Relaxed crystal structures

SrLa2Te4 (I-42d), relaxed in r2SCAN:
{"group": "I-42d", "cell": {"a": 9.803, "c": 9.812}, "sites": [["Sr", "4a", 0, 0, 0], ["La", "8d", 0.3724, 0.25, 0.125], ["Te", "16e", 0.0753, 0.1748, 0.3061]]}

KNa2Sb (Fm-3m), relaxed in r2SCAN:
{"group": "Fm-3m", "cell": {"a": 7.715}, "sites": [["K", "4a", 0, 0, 0], ["Na", "8c", 0.25, 0.25, 0.25], ["Sb", "4b", 0.5, 0.5, 0.5]]}

CaAg2Te2 (P-3m1), relaxed in r2SCAN:
{"group": "P-3m1", "cell": {"a": 4.584, "c": 7.584}, "sites": [["Ag", "2d", "1/3", "2/3", 0.3918], ["Ca", "1a", 0, 0, 0], ["Te", "2d", "1/3", "2/3", 0.7672]]}

CaCd2Sb2 (P-3m1), relaxed in r2SCAN:
{"group": "P-3m1", "cell": {"a": 4.683, "c": 7.621}, "sites": [["Ca", "1a", 0, 0, 0], ["Cd", "2d", "1/3", "2/3", 0.3701], ["Sb", "2d", "1/3", "2/3", 0.7619]]}

FeSi (P213), relaxed in r2SCAN:
{"group": "P2_13", "cell": {"a": 4.445}, "sites": [["Fe", "4a", 0.1109, 0.1109, 0.1109], ["Si", "4a", 0.4052, 0.4052, 0.4052]]}
